Relaxed point defects in CuZn2InS4 (I-4)

Each is one defect in a periodic cell, named by the atoms that it adds and removes. Nearby atoms may have rearranged, and its site needn't be the most stable one. Unless it was free, the lattice is the bulk crystal's, which may come from another functional.

One interstitial In atom (Cu6In7S24Zn12, charge +2, atomic moments summing to 0.7 μB), loosely relaxed in r2SCAN:
49
Lattice="2.7326 -8.1977 -5.4537 2.7326 8.1977 -5.4537 8.1977 -2.7326 5.4537" pbc="T T T"
Zn 5.423 -2.581 -8.07
S 4.123 1.419 -6.799
S 4.129 -3.927 -6.701
S 6.773 -1.326 -6.694
Cu 8.142 2.768 -5.46
Cu 2.719 -8.097 -5.426
Zn 5.427 -5.374 -5.407
Cu 8.161 -2.632 -5.434
Zn 5.498 0.049 -5.39
S 6.913 -4.071 -4.17
S 12.403 -4.092 -4.17
S 9.444 -1.194 -4.199
S 6.842 1.421 -4.159
S 3.995 -6.701 -4.138
S 4.032 -1.252 -4.056
S 4.227 4.418 -3.931
In 10.849 -2.701 -2.916
Zn 8.125 -5.478 -2.792
Zn 2.752 -5.313 -2.789
Zn 8.104 0.041 -2.797
In 5.443 -8.117 -2.709
In 5.501 -2.748 -2.667
In 5.536 2.79 -2.588
Zn 2.774 -0.03 -2.494
S 9.353 1.534 -1.492
S 6.854 -6.668 -1.281
S 4.012 -4.12 -1.265
S 9.455 -4.091 -1.334
S 6.836 -1.189 -1.292
S 9.488 -9.563 -1.237
S 1.38 -1.278 -1.17
S 4.035 1.399 -1.222
S 6.875 4.308 -1.215
Zn 7.983 -2.74 -0.053
Cu 10.848 -2.69 -0.06
Zn 8.181 -8.086 -0.01
Cu 10.916 -5.321 0.02
Zn 2.847 -2.599 0.031
Cu 5.478 0.116 0.028
Zn 8.174 2.874 0.024
In 10.773 0.231 0.202
S 9.622 -6.771 1.276
S 6.629 -4.005 1.288
S 4.22 -1.272 1.327
S 6.794 1.491 1.288
S 9.391 -1.676 1.551
In 8.229 -5.271 2.652
Zn 5.442 -2.635 2.76
In 8.131 0.124 2.838

S in place of one Cu atom (Cu5In6S25Zn12, charge +1), loosely relaxed in r2SCAN:
48
Lattice="2.7326 -8.1977 -5.4537 2.7326 8.1977 -5.4537 8.1977 -2.7326 5.4537" pbc="T T T"
Zn 5.519 -2.781 -8.201
Zn 5.414 2.848 -8.113
S 6.78 -1.431 -6.79
S 4.162 1.426 -6.768
S 4.17 -4.021 -6.747
Zn 5.584 -5.419 -5.563
Cu 8.194 -2.724 -5.496
Zn 5.474 -0.004 -5.466
Cu 2.743 2.702 -5.464
Zn 10.807 0.137 -5.375
S 13.185 -2.224 -5.038
S 6.952 -4.154 -4.191
S 4.064 -1.354 -4.208
S 9.463 -1.326 -4.188
S 6.93 1.298 -4.196
S 4.037 4.116 -4.189
S 4.088 -6.591 -4.121
S 12.174 -4.358 -4.083
In 5.491 -8.234 -2.752
In 5.489 -2.751 -2.754
Zn 2.787 -0.077 -2.751
In 5.481 2.696 -2.779
Zn 8.16 5.355 -2.759
Zn 8.215 -5.469 -2.731
In 10.886 -2.711 -2.713
Zn 8.187 -0.018 -2.741
S 9.442 -9.485 -1.275
S 6.823 -6.722 -1.327
S 4.102 -4.167 -1.271
S 9.502 -4.184 -1.284
S 1.528 -1.341 -1.318
S 6.889 -1.318 -1.305
S 4.087 1.266 -1.322
S 9.528 1.252 -1.318
S 6.864 4.134 -1.295
Zn 8.108 2.589 -0.083
Cu 10.931 -5.467 -0.012
Cu 5.485 -5.448 0.036
Zn 2.759 -2.755 -0.015
Zn 8.193 -2.745 -0.01
Cu 5.471 -0.043 -0.027
S 9.626 -6.844 1.284
S 6.789 -4.062 1.317
S 9.689 -1.471 1.264
S 4.212 -1.436 1.297
S 6.726 1.328 1.316
In 8.343 0.02 2.642
In 8.242 -5.44 2.79

S in place of one Zn atom (Cu6In6S25Zn11, charge +2), loosely relaxed in r2SCAN:
48
Lattice="2.7326 -8.1977 -5.4537 2.7326 8.1977 -5.4537 8.1977 -2.7326 5.4537" pbc="T T T"
Zn 5.411 -2.777 -8.169
S 4.132 -4.067 -6.729
S 6.884 -1.543 -6.706
S 4.065 1.555 -6.705
S 5.479 0.013 -5.513
Cu 2.735 8.189 -5.458
Zn 5.454 -5.507 -5.449
Cu 8.26 -2.779 -5.436
S 6.904 -4.174 -4.185
S 3.937 -1.392 -4.191
S 6.974 1.4 -4.214
S 4.015 4.173 -4.162
S 4.012 -6.815 -4.136
S 12.394 -4.143 -4.145
S 9.512 -1.325 -4.147
In 5.519 -8.179 -2.742
Zn 8.195 -5.474 -2.736
Zn 2.793 -5.432 -2.739
In 5.509 -2.755 -2.74
In 10.919 -2.776 -2.72
Zn 2.683 0.045 -2.732
Zn 8.223 -0.029 -2.72
In 5.422 2.758 -2.706
S 9.514 -9.652 -1.284
S 6.897 -6.764 -1.275
S 9.496 -4.178 -1.286
S 4.058 -4.138 -1.294
S 1.42 -1.285 -1.295
S 6.858 -1.271 -1.316
S 4.05 1.272 -1.31
S 9.496 1.323 -1.314
S 6.899 4.149 -1.303
Zn 8.217 -8.21 -0.006
Cu 10.897 -5.503 0.013
Cu 5.491 -5.432 -0.009
Zn 2.734 -2.707 0.001
Zn 8.173 -2.722 -0.026
Cu 5.459 -0.001 0.008
Cu 10.871 0.051 0.017
Zn 8.193 2.728 0.039
S 9.638 -6.893 1.31
S 6.752 -4.041 1.291
S 4.183 -1.416 1.285
S 9.604 -1.404 1.272
S 6.74 1.412 1.291
In 8.207 -5.44 2.726
Zn 5.467 -2.722 2.725
In 8.16 -0.005 2.728

S in place of one In atom (Cu6In5S25Zn12, charge +1), loosely relaxed in r2SCAN:
48
Lattice="2.7326 -8.1977 -5.4537 2.7326 8.1977 -5.4537 8.1977 -2.7326 5.4537" pbc="T T T"
Zn 5.455 -2.747 -8.208
S 4.144 -4.043 -6.75
S 6.777 -1.43 -6.753
S 4.136 1.446 -6.75
Cu 8.218 -2.796 -5.518
Cu 2.741 -2.745 -5.453
Zn 5.434 0.004 -5.474
Zn 5.474 -5.43 -5.448
Zn 10.922 -0.013 -5.448
Cu 8.163 2.695 -5.4
Cu 2.729 2.817 -5.43
S 4.026 -6.779 -4.196
S 6.919 -4.155 -4.15
S 12.353 -4.141 -4.196
S 9.465 -1.358 -4.192
S 4.041 -1.329 -4.165
S 3.967 4.214 -4.236
S 6.907 1.352 -4.107
Zn 2.783 0.034 -2.771
In 5.45 -8.187 -2.742
Zn 2.732 -5.466 -2.739
Zn 8.178 -5.47 -2.681
In 5.471 -2.742 -2.717
In 10.932 -2.745 -2.725
Zn 8.227 -0.032 -2.707
S 5.586 2.636 -2.644
S 9.463 -9.676 -1.302
S 6.84 -6.772 -1.257
S 4.049 -4.175 -1.293
S 9.521 -4.177 -1.281
S 6.89 -1.305 -1.286
S 1.459 -1.232 -1.304
S 4.178 1.339 -1.302
S 9.516 1.317 -1.318
S 6.788 4.049 -1.33
Zn 2.724 -2.73 -0.012
Zn 8.213 -2.738 0.006
Cu 5.473 0.02 -0.017
Cu 10.914 5.464 -0.014
Zn 8.199 2.665 0.051
S 9.638 -6.888 1.278
S 6.76 -4.054 1.297
S 4.162 -1.393 1.266
S 9.648 -1.399 1.277
S 6.738 1.401 1.34
In 8.249 -5.437 2.731
Zn 5.435 -2.735 2.668
In 8.194 -0.037 2.747

Cu in place of one S atom (Cu7In6S23Zn12, charge +1), relaxed in r2SCAN:
48
Lattice="2.7326 -8.1977 -5.4537 2.7326 8.1977 -5.4537 8.1977 -2.7326 5.4537" pbc="T T T"
Zn 5.519 -2.728 -8.137
Zn 5.373 2.852 -8.032
S 6.812 -1.349 -6.807
S 4.146 -4.031 -6.704
S 4.142 1.434 -6.726
Zn 5.584 -5.39 -5.514
Cu 8.182 -2.668 -5.504
Zn 10.845 0.032 -5.487
Zn 5.497 -0.011 -5.446
Cu 2.736 2.753 -5.448
Zn 5.5 5.498 -5.382
Cu 3.597 -6.681 -4.524
S 6.926 -4.099 -4.176
S 4.026 -1.306 -4.169
S 9.477 -1.303 -4.167
S 6.918 1.332 -4.164
S 4.027 4.154 -4.152
S 12.354 -4.172 -4.115
In 5.236 -7.924 -2.947
Zn 2.745 0.027 -2.751
Zn 8.196 -5.456 -2.727
In 5.469 -2.7 -2.726
In 10.904 -2.707 -2.723
Zn 8.193 0.014 -2.723
In 5.489 2.744 -2.733
Zn 8.154 5.512 -2.719
S 6.831 -6.745 -1.357
S 9.551 -9.575 -1.262
S 9.514 -4.166 -1.29
S 4.067 -4.138 -1.264
S 1.452 -1.315 -1.314
S 6.881 -1.28 -1.283
S 4.062 1.29 -1.287
S 9.533 1.304 -1.3
S 6.881 4.188 -1.277
Cu 10.679 5.158 -0.269
Cu 5.483 -5.465 -0.003
Cu 10.919 -5.441 0.002
Zn 8.192 -2.727 -0.007
Cu 5.46 -0.017 0.019
Zn 8.192 2.727 -0.015
S 9.662 -6.907 1.261
S 6.736 -4.015 1.302
S 9.647 -1.406 1.275
S 4.126 -1.322 1.339
S 6.754 1.428 1.283
In 8.186 -5.463 2.692
In 8.229 0.035 2.683

Cu in place of one S atom (Cu7In6S23Zn12, charge -1), loosely relaxed in r2SCAN:
48
Lattice="2.7326 -8.1977 -5.4537 2.7326 8.1977 -5.4537 8.1977 -2.7326 5.4537" pbc="T T T"
In 7.963 -0.126 -8.387
Zn 5.554 -2.683 -8.166
S 4.335 1.515 -6.879
S 4.105 -3.877 -6.82
S 6.802 -1.533 -6.601
Zn 5.49 0.029 -5.491
Cu 2.863 2.68 -5.515
Cu 8.215 2.692 -5.474
Cu 8.28 -2.775 -5.389
Zn 5.576 5.412 -5.383
Zn 5.074 -5.142 -5.099
Cu 3.856 -7.047 -4.529
S 12.331 -4.189 -4.134
S 6.928 -4.107 -4.1
S 4.037 -1.257 -4.12
S 9.52 -1.305 -4.13
S 6.885 1.352 -4.113
S 4.056 4.135 -4.142
Zn 3.166 -5.239 -3.199
Zn 8.135 -5.499 -2.651
In 5.522 -2.654 -2.682
In 10.996 -2.655 -2.676
Zn 8.204 0.017 -2.726
Zn 2.768 0.054 -2.66
In 10.955 2.691 -2.738
Zn 8.236 5.389 -2.69
In 5.392 2.685 -2.612
S 6.793 -6.861 -1.353
S 9.563 -9.621 -1.27
S 4.102 -4.164 -1.331
S 9.494 -4.095 -1.313
S 1.481 -1.371 -1.289
S 9.553 1.272 -1.269
S 6.893 -1.215 -1.233
S 6.908 4.115 -1.247
S 3.89 1.392 -1.123
Cu 10.654 5.074 -0.32
Zn 8.142 -8.167 -0.031
Cu 10.923 -5.356 -0.002
Zn 8.202 -2.695 0.032
Cu 5.372 0.041 0.014
Zn 8.18 2.655 0.045
S 9.601 -6.818 1.196
S 6.785 -4.083 1.289
S 4.3 -1.519 1.32
S 9.686 -1.39 1.297
S 6.721 1.393 1.337
In 8.248 0.036 2.738

Cu in place of one S atom (Cu7In6S23Zn12, charge -3), loosely relaxed in r2SCAN:
48
Lattice="2.7326 -8.1977 -5.4537 2.7326 8.1977 -5.4537 8.1977 -2.7326 5.4537" pbc="T T T"
Zn 5.569 -2.616 -8.206
Zn 5.678 2.347 -7.779
S 4.302 -3.955 -6.857
S 6.853 -1.404 -6.726
S 4.032 1.367 -6.479
Zn 5.504 -5.738 -5.522
Cu 2.779 -2.917 -5.407
Cu 8.189 -2.723 -5.405
Zn 5.493 -0.126 -5.379
Zn 11.006 0.013 -5.352
Cu 3.598 -6.505 -4.539
S 12.393 -4.037 -4.169
S 6.981 1.291 -4.197
S 4.06 4.201 -4.188
S 6.936 -4.196 -4.15
S 4.02 -1.421 -4.106
S 9.519 -1.33 -4.082
In 5.054 -7.628 -2.844
In 5.568 2.788 -2.829
In 5.488 -2.831 -2.694
Zn 2.742 -0.005 -2.707
Zn 8.235 0.045 -2.651
Zn 8.192 -5.483 -2.645
In 10.932 -2.744 -2.616
S 4.233 1.276 -1.454
S 9.406 -9.612 -1.424
S 1.38 -1.305 -1.387
S 6.881 -1.309 -1.289
S 9.506 1.364 -1.267
S 6.871 4.214 -1.289
S 6.924 -6.783 -1.227
S 9.548 -4.229 -1.168
S 4.023 -4.109 -1.177
Cu 10.718 5.288 -0.37
Cu 5.548 -5.425 0.009
Zn 2.71 -2.552 0.012
Cu 5.466 -0.004 0.05
Zn 8.216 2.761 -0.005
Zn 8.138 -2.744 0.074
Cu 10.824 0.098 0.089
S 10.291 -7.606 1.125
S 6.564 -3.844 1.302
S 9.608 -1.41 1.339
S 3.952 -1.155 1.342
S 6.776 1.445 1.334
In 8.341 -5.659 2.229
Zn 5.245 -2.551 2.611
In 8.247 0.052 2.81

Cu in place of one S atom (Cu7In6S23Zn12, charge -2, atomic moments summing to 0.6 μB), loosely relaxed in r2SCAN:
48
Lattice="2.7326 -8.1977 -5.4537 2.7326 8.1977 -5.4537 8.1977 -2.7326 5.4537" pbc="T T T"
Zn 5.587 -2.634 -8.218
Zn 5.602 2.508 -7.826
S 4.277 -3.961 -6.883
S 6.845 -1.392 -6.73
S 4.073 1.382 -6.535
Zn 5.494 -5.539 -5.541
Cu 2.8 -2.857 -5.44
Cu 8.199 -2.704 -5.408
Zn 5.494 -0.1 -5.38
Cu 3.627 -6.551 -4.503
S 6.916 -4.174 -4.153
S 6.949 1.293 -4.163
S 4.068 4.184 -4.19
S 12.383 -4.069 -4.149
S 4.008 -1.383 -4.107
S 9.526 -1.316 -4.09
In 5.117 -7.736 -2.845
In 5.532 2.77 -2.781
Zn 8.182 -5.489 -2.653
In 5.476 -2.785 -2.69
Zn 2.717 -0.002 -2.686
In 10.926 -2.743 -2.632
Zn 8.236 0.043 -2.647
S 9.42 -9.627 -1.441
S 4.154 1.298 -1.379
S 1.378 -1.282 -1.328
S 6.88 -1.302 -1.278
S 6.861 4.202 -1.275
S 6.917 -6.787 -1.222
S 9.535 -4.218 -1.19
S 4.056 -4.125 -1.175
S 9.502 1.349 -1.249
Cu 10.678 5.273 -0.341
Cu 5.535 -5.459 0.037
Zn 2.719 -2.576 0.018
Cu 5.462 -0.004 0.036
Zn 8.206 2.753 -0.003
Zn 8.284 -8.199 0.073
Zn 8.128 -2.761 0.076
Cu 10.845 0.071 0.075
S 10.354 -7.595 1.012
S 6.611 -3.919 1.326
S 9.622 -1.424 1.317
S 3.994 -1.199 1.339
S 6.755 1.447 1.322
In 8.375 -5.686 2.324
Zn 5.273 -2.617 2.622
In 8.23 0.036 2.748

Cu in place of one Zn atom (Cu7In6S24Zn11, charge -1), relaxed in r2SCAN:
48
Lattice="2.7326 -8.1977 -5.4537 2.7326 8.1977 -5.4537 8.1977 -2.7326 5.4537" pbc="T T T"
Zn 5.464 -2.727 -8.179
Cu 5.458 2.724 -8.17
S 6.789 -1.427 -6.755
S 4.154 -4.031 -6.739
S 4.165 1.457 -6.749
Cu 8.193 -2.727 -5.451
Zn 5.436 0.012 -5.478
Cu 2.74 2.717 -5.464
Cu 2.746 -8.19 -5.448
Zn 5.437 -5.503 -5.417
S 6.901 -4.149 -4.171
S 12.368 -4.142 -4.163
S 4.024 -1.322 -4.155
S 9.488 -1.321 -4.156
S 6.908 1.313 -4.173
S 4.016 4.147 -4.159
S 3.988 -6.769 -4.148
In 5.436 -8.159 -2.764
Zn 8.194 -5.458 -2.729
In 5.434 -2.767 -2.698
In 10.962 -2.697 -2.695
Zn 2.728 -0.01 -2.724
Zn 8.198 0.003 -2.728
In 5.468 2.731 -2.742
S 9.507 -9.633 -1.288
S 6.875 -6.76 -1.298
S 4.025 -4.201 -1.305
S 9.517 -4.165 -1.299
S 1.413 -1.307 -1.288
S 6.882 -1.298 -1.295
S 4.055 1.299 -1.296
S 9.519 1.303 -1.296
S 6.874 4.169 -1.29
Zn 8.204 -8.168 0.025
Cu 10.915 -5.473 0.013
Cu 5.459 -5.447 -0.009
Zn 2.757 -2.763 -0.023
Zn 8.198 -2.736 -0.002
Cu 5.463 -0.008 0.002
Zn 8.205 2.736 0
S 9.667 -6.908 1.291
S 6.761 -4.052 1.301
S 4.166 -1.415 1.291
S 9.634 -1.413 1.294
S 6.759 1.413 1.292
In 8.244 -5.502 2.691
Zn 5.464 -2.727 2.723
In 8.2 -0.001 2.739

Cu in place of one In atom (Cu7In5S24Zn12, charge -2), relaxed in r2SCAN:
48
Lattice="2.7326 -8.1977 -5.4537 2.7326 8.1977 -5.4537 8.1977 -2.7326 5.4537" pbc="T T T"
Zn 5.527 -2.812 -8.228
In 8.2 -0.028 -8.19
S 4.144 -4.039 -6.738
S 6.767 -1.43 -6.747
S 4.149 1.436 -6.745
Zn 5.541 -5.528 -5.54
Cu 8.233 -2.766 -5.511
Cu 2.735 -2.733 -5.456
Zn 10.926 -0.02 -5.46
Cu 2.733 8.185 -5.455
Zn 5.526 0.056 -5.384
Cu 8.162 2.694 -5.401
Cu 2.778 2.777 -5.413
Zn 5.404 5.396 -5.367
S 4.037 -6.776 -4.171
S 12.372 -4.177 -4.173
S 6.903 -4.143 -4.178
S 4.016 -1.311 -4.161
S 9.477 -1.32 -4.162
S 6.822 1.402 -4.082
S 4.107 4.055 -4.068
In 10.957 -2.728 -2.752
Zn 8.13 0.073 -2.776
Zn 2.742 -5.465 -2.723
Zn 8.189 -5.469 -2.745
In 5.464 -2.729 -2.732
Zn 2.803 0.063 -2.666
Cu 5.471 2.726 -2.72
In 10.923 2.74 -2.704
Zn 8.108 5.383 -2.684
S 4.148 1.375 -1.384
S 6.787 4.076 -1.374
S 9.508 -9.649 -1.312
S 6.874 -6.765 -1.291
S 4.055 -4.165 -1.289
S 9.52 -4.165 -1.311
S 1.438 -1.306 -1.287
S 6.881 -1.3 -1.29
S 9.516 1.285 -1.29
Zn 8.136 2.781 -0.077
Zn 8.202 -2.727 0.003
Cu 5.417 0.035 -0.036
S 9.63 -6.881 1.288
S 6.763 -4.053 1.29
S 4.183 -1.422 1.279
S 9.649 -1.418 1.286
S 6.754 1.407 1.289
In 8.206 -0.001 2.717

Cu in place of one In atom (Cu7In5S24Zn12, charge -1, atomic moments summing to 0.9 μB), loosely relaxed in r2SCAN:
48
Lattice="2.7326 -8.1977 -5.4537 2.7326 8.1977 -5.4537 8.1977 -2.7326 5.4537" pbc="T T T"
Zn 5.524 -2.814 -8.21
S 4.145 1.434 -6.754
S 4.148 -4.046 -6.74
S 6.773 -1.426 -6.744
Zn 5.527 -5.519 -5.51
Cu 8.237 -2.763 -5.519
Zn 10.928 -0.018 -5.455
Zn 5.505 0.051 -5.389
Cu 8.162 2.685 -5.418
Cu 2.776 2.783 -5.419
Zn 5.428 5.399 -5.383
S 4.028 -6.778 -4.172
S 12.387 -4.179 -4.169
S 6.911 -4.143 -4.179
S 4.013 -1.315 -4.163
S 9.467 -1.316 -4.16
S 6.814 1.424 -4.092
S 4.121 4.04 -4.08
Zn 8.128 0.071 -2.761
In 5.466 -8.211 -2.741
Zn 2.74 -5.461 -2.727
Zn 8.191 -5.464 -2.739
In 5.463 -2.731 -2.743
In 10.95 -2.738 -2.748
Zn 2.792 0.047 -2.671
Cu 5.467 2.725 -2.714
Zn 8.119 5.396 -2.691
S 4.135 1.377 -1.382
S 6.799 4.075 -1.369
S 9.503 -9.652 -1.308
S 6.875 -6.764 -1.288
S 4.063 -4.167 -1.296
S 9.519 -4.166 -1.305
S 1.44 -1.309 -1.275
S 6.876 -1.299 -1.296
S 9.52 1.292 -1.286
Cu 5.42 0.034 -0.052
Cu 10.934 -5.47 -0.01
Zn 8.204 -2.727 0.005
Zn 8.143 2.768 -0.044
Cu 10.926 5.451 -0.007
S 9.633 -6.88 1.285
S 6.759 -4.051 1.293
S 4.184 -1.413 1.276
S 9.65 -1.416 1.289
S 6.746 1.404 1.293
In 8.205 -5.452 2.74
In 8.199 -0.006 2.721

Zn in place of one S atom (Cu6In6S23Zn13, charge +2), relaxed in r2SCAN:
48
Lattice="2.7326 -8.1977 -5.4537 2.7326 8.1977 -5.4537 8.1977 -2.7326 5.4537" pbc="T T T"
Zn 5.48 -2.731 -8.181
Zn 5.219 2.978 -7.922
S 6.779 -1.422 -6.762
S 4.11 -4.002 -6.722
S 4.129 1.41 -6.728
Zn 5.732 -5.211 -5.701
Cu 8.183 -2.713 -5.476
Zn 5.487 -0.006 -5.437
Zn 10.862 0.023 -5.427
Zn 5.475 5.492 -5.392
Zn 3.674 -6.899 -4.411
S 4.016 -1.291 -4.168
S 9.46 -1.31 -4.168
S 6.925 1.32 -4.184
S 4.018 4.156 -4.164
S 6.914 -4.099 -4.134
S 12.352 -4.149 -4.143
Zn 2.73 0.046 -2.769
In 5.508 2.745 -2.772
In 5.445 -8.151 -2.727
Zn 8.208 -5.465 -2.724
In 5.446 -2.671 -2.716
In 10.877 -2.717 -2.731
Zn 8.192 0.017 -2.723
S 9.513 -9.55 -1.292
S 6.862 -6.731 -1.302
S 9.5 -4.164 -1.289
S 4.061 -4.14 -1.26
S 1.449 -1.294 -1.315
S 6.877 -1.264 -1.286
S 4.069 1.299 -1.306
S 9.532 1.314 -1.311
S 6.878 4.191 -1.295
Cu 10.636 5.177 -0.331
Cu 5.474 -5.457 0.004
Cu 10.91 -5.407 0.014
Zn 8.183 -2.711 -0.015
Cu 5.467 0.007 0.009
Cu 10.934 0.025 -0.017
Zn 8.184 2.726 -0.033
S 9.66 -6.875 1.262
S 6.738 -4.016 1.279
S 4.173 -1.358 1.302
S 9.645 -1.395 1.256
S 6.745 1.442 1.275
In 8.164 -5.438 2.687
Zn 5.451 -2.718 2.724
In 8.222 0.036 2.656

Zn in place of one S atom (Cu6In6S23Zn13, charge -2), relaxed in r2SCAN:
48
Lattice="2.7326 -8.1977 -5.4537 2.7326 8.1977 -5.4537 8.1977 -2.7326 5.4537" pbc="T T T"
Zn 5.571 -2.655 -8.128
Zn 5.536 2.311 -7.971
S 4.269 -3.99 -6.753
S 6.894 -1.34 -6.799
S 4.032 1.363 -6.482
Cu 8.194 -2.688 -5.482
Zn 5.578 -5.754 -5.389
Cu 2.764 -2.827 -5.412
Zn 5.525 -0.125 -5.427
Zn 3.485 -6.612 -4.685
S 6.983 -4.157 -4.179
S 12.364 -4.171 -4.163
S 6.983 1.288 -4.198
S 4.037 4.179 -4.172
S 4.052 -1.388 -4.104
S 9.545 -1.348 -4.128
In 5.264 -7.464 -2.872
In 5.535 2.746 -2.823
Zn 8.239 -5.454 -2.68
In 5.493 -2.842 -2.707
In 11.006 -2.723 -2.678
Zn 2.771 -0.003 -2.718
Zn 8.225 -0.025 -2.72
S 9.38 -9.603 -1.432
S 4.221 1.251 -1.411
S 4.023 -4.198 -1.255
S 1.378 -1.292 -1.337
S 6.91 -1.34 -1.293
S 9.518 1.321 -1.309
S 6.877 4.174 -1.314
S 9.591 -4.177 -1.239
S 7.051 -6.686 -1.138
Cu 10.601 5.234 -0.343
Cu 5.517 -5.422 0.007
Zn 2.747 -2.679 -0.01
Zn 8.228 -2.747 0.021
Cu 5.484 -0.067 0.031
Zn 8.171 2.726 -0.009
Zn 8.284 -8.185 0.084
Cu 10.845 0.072 0.095
S 6.731 -3.977 1.316
S 4.009 -1.286 1.279
S 6.769 1.398 1.305
S 9.765 -6.981 1.425
S 9.616 -1.411 1.355
In 8.219 -5.479 2.62
Zn 5.275 -2.63 2.604
In 8.252 0.06 2.812

Zn in place of one S atom (Cu6In6S23Zn13, charge -4), loosely relaxed in r2SCAN:
48
Lattice="2.7326 -8.1977 -5.4537 2.7326 8.1977 -5.4537 8.1977 -2.7326 5.4537" pbc="T T T"
Zn 5.12 1.998 -8.901
Zn 5.645 -2.521 -8.291
S 6.931 -1.208 -6.89
S 4.458 -3.643 -6.736
S 4.065 1.461 -6.735
Cu 8.191 -2.612 -5.563
Zn 5.685 -5.306 -5.541
Cu 2.824 -2.61 -5.486
Zn 5.46 -0.005 -5.543
Cu 12.92 -2.603 -5.094
Zn 4.085 -6.973 -4.986
S 4.02 4.193 -4.262
S 9.46 -1.263 -4.174
S 6.913 1.32 -4.245
S 12.095 -4.359 -4.115
S 7.05 -4.05 -4.126
S 4.061 -1.253 -4.069
In 5.533 -7.842 -3.1
In 5.495 2.791 -2.868
Zn 8.177 5.26 -2.848
Zn 8.287 -5.485 -2.675
In 5.451 -2.806 -2.672
In 10.876 -2.714 -2.727
Zn 8.113 -0.025 -2.719
Zn 2.77 0.043 -2.568
S 9.219 -9.734 -1.385
S 3.944 -4.208 -1.407
S 6.811 -6.646 -1.311
S 9.333 1.201 -1.257
S 4.305 1.345 -1.321
S 6.824 4.104 -1.278
S 9.499 -4.077 -1.208
S 6.864 -1.357 -1.245
S 1.473 -0.767 -0.799
Zn 8.103 -8.135 -0.143
Zn 2.735 -2.64 -0.139
Cu 5.416 -5.317 -0.026
Zn 7.941 2.453 0.05
Cu 10.796 -0.006 0.051
Zn 8.161 -2.71 0.205
Cu 5.544 -0.022 0.151
S 9.778 -7.02 0.905
S 4.209 -1.542 1.279
S 6.856 -4.197 1.362
S 9.63 -1.385 1.488
S 6.815 1.226 1.605
In 8.675 -5.651 2.988
In 8.658 -0.308 3.654

Zn in place of one S atom (Cu6In6S23Zn13, charge +1, atomic moments summing to 0.6 μB), loosely relaxed in r2SCAN:
48
Lattice="2.7326 -8.1977 -5.4537 2.7326 8.1977 -5.4537 8.1977 -2.7326 5.4537" pbc="T T T"
Zn 5.529 -2.675 -8.204
In 8.056 0.096 -8.185
Zn 5.27 2.933 -7.966
S 4.106 -3.911 -6.823
S 6.799 -1.473 -6.692
S 4.15 1.403 -6.721
Zn 5.533 -5.265 -5.659
Cu 2.743 2.742 -5.46
Cu 8.206 -2.762 -5.433
Zn 5.5 -0.038 -5.427
Zn 10.871 0.011 -5.431
Zn 3.813 -6.768 -4.506
S 6.884 -4.162 -4.157
S 12.384 -4.111 -4.17
S 6.919 1.322 -4.168
S 4.034 4.157 -4.174
S 4.006 -1.301 -4.15
S 9.472 -1.323 -4.147
Zn 8.179 -5.496 -2.711
In 5.465 -2.704 -2.736
In 10.902 -2.73 -2.723
Zn 2.737 0.05 -2.746
Zn 8.195 0.014 -2.721
In 5.492 2.744 -2.746
S 9.482 -9.552 -1.337
S 6.874 -6.762 -1.275
S 9.492 -4.162 -1.297
S 4.071 -4.149 -1.264
S 1.448 -1.293 -1.306
S 6.866 -1.269 -1.29
S 4.047 1.324 -1.291
S 9.537 1.309 -1.301
S 6.892 4.177 -1.292
Cu 10.665 5.243 -0.34
Cu 5.483 -5.47 0.006
Cu 10.914 -5.423 0.006
Zn 8.181 -2.714 -0.016
Cu 5.455 0.005 0.005
Zn 8.2 2.732 -0.012
Zn 2.771 -2.694 0.067
S 9.655 -6.875 1.276
S 6.738 -4.017 1.287
S 9.639 -1.399 1.267
S 4.151 -1.341 1.317
S 6.743 1.443 1.268
In 8.174 -5.436 2.694
Zn 5.412 -2.699 2.696
In 8.213 0.048 2.668

Zn in place of one S atom (Cu6In6S23Zn13, charge -5, atomic moments summing to 0.7 μB), loosely relaxed in r2SCAN:
48
Lattice="2.7326 -8.1977 -5.4537 2.7326 8.1977 -5.4537 8.1977 -2.7326 5.4537" pbc="T T T"
Zn 5.121 2.009 -8.935
Zn 5.688 -2.499 -8.28
S 6.971 -1.221 -6.837
S 4.545 -3.534 -6.67
S 4.109 1.453 -6.742
Zn 5.646 -5.254 -5.523
Cu 2.825 -2.609 -5.48
Cu 8.222 -2.644 -5.541
Zn 5.467 -0.039 -5.527
Cu 12.93 -2.599 -5.078
Zn 4.091 -6.92 -5.009
S 4.018 4.2 -4.27
S 6.924 1.304 -4.245
S 12.119 -4.389 -4.123
S 7.076 -4.053 -4.1
S 9.455 -1.266 -4.143
S 4.05 -1.242 -4.038
In 5.493 -7.838 -3.081
In 5.473 2.763 -2.881
Zn 8.158 5.238 -2.856
In 10.926 -2.711 -2.755
Zn 8.292 -5.492 -2.668
In 5.447 -2.822 -2.683
Zn 8.093 -0.041 -2.705
Zn 2.744 0.096 -2.58
In 11.418 2.536 -2.428
S 3.95 -4.205 -1.385
S 9.119 -9.81 -1.335
S 6.835 -6.64 -1.292
S 9.323 1.19 -1.264
S 4.275 1.367 -1.31
S 6.806 4.063 -1.29
S 9.531 -4.085 -1.243
S 6.856 -1.377 -1.24
S 1.474 -0.722 -0.802
Zn 8.092 -8.153 -0.138
Zn 2.72 -2.618 -0.145
Cu 5.428 -5.318 -0.015
Cu 10.825 -0.011 0.011
Zn 7.94 2.451 0.042
Cu 5.515 -0.038 0.131
Zn 8.18 -2.752 0.184
S 9.75 -6.998 0.914
S 4.204 -1.559 1.274
S 6.874 -4.215 1.378
S 9.656 -1.426 1.383
S 6.79 1.221 1.577
In 8.565 -0.197 3.576
